Relaxed surfaces of Hf21N15Sb13Tl (R3)

Miller indices refer to the conventional cell with roughly a = 8.6 Å, c = 46.5 Å. A slab's termination, or an adsorbate's site, needn't be the most stable one. Unless it was free, the lattice is the bulk crystal's, which may come from another functional.

A (0001) slab (Hf21N15Sb13Tl), relaxed in RPBE with the first 35 atoms held:
50
Lattice="8.6672 0 0 -4.3336 7.506 0 0 0 28.2953" pbc="T T F"
Sb 1.937 0.362 6.257
Sb 7.386 1.496 6.257
Sb 1.246 3.496 6.254
Sb -1.929 4.679 6.254
Sb 3.678 5.648 6.257
Sb 0.683 6.837 6.254
N 4.334 2.502 7.718
Hf 3.747 0.78 8.621
Hf 6.118 2.855 8.621
Hf 3.135 3.871 8.621
Hf 0.604 1.787 8.68
Hf 0 5.004 8.687
Hf -3.088 6.089 8.68
Hf 2.484 7.136 8.68
N 0 0 9.973
N 5.588 1.06 9.984
N 2.458 2.136 9.984
N -0.615 3.217 9.961
N 4.955 4.309 9.984
N 1.855 5.365 9.961
N -1.24 6.43 9.961
Hf 1.849 0.339 11.287
Hf 7.449 1.432 11.287
Hf 4.334 2.502 11.302
Hf 1.241 3.597 11.278
Hf -1.839 4.633 11.278
Hf 3.703 5.735 11.287
Hf 0.598 6.782 11.278
N 3.716 0.719 12.58
N 0.63 1.793 12.565
N 6.187 2.859 12.58
N 3.098 3.928 12.58
N 0 5.004 12.596
N -3.096 6.064 12.565
N 2.466 7.155 12.565
Hf 0 0 13.888
Hf 5.579 1.059 13.878
Hf 2.461 2.144 13.878
Hf -0.622 3.22 13.874
Hf 4.96 4.302 13.878
Hf 1.856 5.357 13.874
Hf -1.234 6.434 13.874
Sb 1.891 0.347 16.252
Sb 7.421 1.464 16.252
Sb 4.334 2.502 16.298
Sb 1.26 3.594 16.295
Sb -1.851 4.617 16.295
Sb 3.689 5.695 16.252
Sb 0.591 6.8 16.295
Tl 0 0 18.922

A (0001) slab with H added as an adsorbate (HHf21N15Sb13Tl), relaxed in RPBE with the first 15 atoms held:
51
Lattice="8.6672 0 0 -4.3336 7.506 0 0 0 28.2953" pbc="T T F"
Tl 0 0 6.87
Sb 1.892 0.348 9.541
Sb 7.42 1.465 9.541
Sb 4.334 2.502 9.496
Sb 1.258 3.594 9.503
Sb -1.85 4.619 9.503
Sb 3.689 5.693 9.541
Sb 0.592 6.799 9.503
Hf 0 0 11.9
Hf 5.583 1.065 11.917
Hf 2.465 2.139 11.917
Hf -0.624 3.215 11.923
Hf 4.953 4.302 11.917
Hf 1.861 5.358 11.923
Hf -1.237 6.439 11.923
N 3.718 0.717 13.22
N 0.628 1.794 13.23
N 6.187 2.861 13.22
N 3.096 3.928 13.22
N 0 5.004 13.217
N -3.094 6.065 13.23
N 2.466 7.153 13.23
Hf 1.85 0.346 14.51
Hf 7.443 1.429 14.51
Hf 4.334 2.502 14.507
Hf 1.241 3.586 14.526
Hf -1.848 4.638 14.526
Hf 3.708 5.731 14.51
Hf 0.607 6.788 14.526
N 0 0 15.83
N 5.579 1.074 15.834
N 2.474 2.137 15.834
N -0.605 3.221 15.83
N 4.948 4.295 15.834
N 1.847 5.372 15.83
N -1.242 6.419 15.83
Hf 3.733 0.733 17.138
Hf 0.619 1.783 17.123
Hf 6.166 2.867 17.138
Hf 3.102 3.906 17.138
Hf 0 5.004 17.13
Hf -3.099 6.079 17.123
Hf 2.48 7.15 17.123
N 4.333 2.502 18.197
H 4.334 2.502 19.213
Sb 1.935 0.36 19.527
Sb 7.387 1.496 19.527
Sb 1.261 3.495 19.531
Sb -1.938 4.666 19.531
Sb 3.678 5.65 19.527
Sb 0.677 6.85 19.531

A (0001) slab with OH added as an adsorbate (HHf21N15OSb13Tl), relaxed in RPBE with the first 15 atoms held:
52
Lattice="8.6672 0 0 -4.3336 7.506 0 0 0 28.2953" pbc="T T F"
Tl 0 0 6.87
Sb 1.892 0.348 9.541
Sb 7.42 1.465 9.541
Sb 4.334 2.502 9.496
Sb 1.258 3.594 9.503
Sb -1.85 4.619 9.503
Sb 3.689 5.693 9.541
Sb 0.592 6.799 9.503
Hf 0 0 11.9
Hf 5.583 1.065 11.917
Hf 2.465 2.139 11.917
Hf -0.624 3.215 11.923
Hf 4.953 4.302 11.917
Hf 1.861 5.358 11.923
Hf -1.237 6.439 11.923
N 3.718 0.716 13.217
N 0.632 1.797 13.221
N 6.182 2.857 13.22
N 3.094 3.925 13.206
N 0.004 5.014 13.199
N -3.092 6.06 13.228
N 2.454 7.161 13.226
Hf 1.848 0.342 14.516
Hf 7.454 1.428 14.503
Hf 4.325 2.495 14.495
Hf 1.233 3.592 14.509
Hf -1.84 4.639 14.509
Hf 3.7 5.739 14.49
Hf 0.601 6.797 14.533
N 5.566 1.044 15.831
N 2.471 2.102 15.816
N -0.624 3.226 15.804
N 4.953 4.313 15.783
N 1.854 5.378 15.828
N -1.234 6.451 15.831
N 4.333 7.496 15.817
Hf 0.593 1.79 17.095
Hf 6.136 2.853 17.127
Hf 3.112 3.873 17.121
Hf 0.006 5.012 17.117
Hf -3.105 6.074 17.104
Hf 2.515 7.126 17.15
Hf 3.705 0.73 17.357
N 4.358 2.539 17.997
Sb 7.19 1.554 19.538
Sb 1.196 3.415 19.49
Sb -1.822 4.787 19.512
Sb 3.772 5.354 19.542
O 3.61 0.67 19.577
Sb 1.252 0.259 19.66
Sb 1.005 6.553 19.674
H 3.878 1.575 19.832

A (0001) slab (Hf21N15Sb13Tl), relaxed in RPBE with the first 15 atoms held:
50
Lattice="8.6672 0 0 -4.3336 7.506 0 0 0 28.2953" pbc="T T F"
Tl 0 0 6.87
Sb 1.892 0.348 9.541
Sb 7.42 1.465 9.541
Sb 4.334 2.502 9.496
Sb 1.258 3.594 9.503
Sb -1.85 4.619 9.503
Sb 3.689 5.693 9.541
Sb 0.592 6.799 9.503
Hf 0 0 11.9
Hf 5.583 1.065 11.917
Hf 2.465 2.139 11.917
Hf -0.624 3.215 11.923
Hf 4.953 4.302 11.917
Hf 1.861 5.358 11.923
Hf -1.237 6.439 11.923
N 3.715 0.722 13.222
N 0.632 1.797 13.234
N 6.183 2.857 13.222
N 3.1 3.926 13.223
N 0 5.003 13.202
N -3.094 6.059 13.234
N 2.46 7.155 13.234
Hf 1.844 0.338 14.509
Hf 7.45 1.429 14.51
Hf 4.333 2.501 14.5
Hf 1.242 3.593 14.512
Hf -1.844 4.633 14.511
Hf 3.703 5.738 14.51
Hf 0.599 6.786 14.511
N 5.592 1.057 15.818
N 2.451 2.133 15.819
N -0.616 3.22 15.833
N 4.954 4.314 15.819
N 1.852 5.362 15.833
N -1.238 6.428 15.833
N 4.332 7.505 15.825
Hf 0.605 1.784 17.121
Hf -0.001 5.004 17.118
Hf -3.092 6.088 17.121
Hf 2.483 7.138 17.121
Hf 3.748 0.774 17.18
Hf 6.119 2.859 17.18
Hf 3.129 3.868 17.182
N 4.333 2.501 18.069
Sb 1.945 0.357 19.537
Sb 7.377 1.508 19.537
Sb 1.24 3.481 19.544
Sb -1.943 4.688 19.544
Sb 3.665 5.637 19.537
Sb 0.692 6.842 19.544
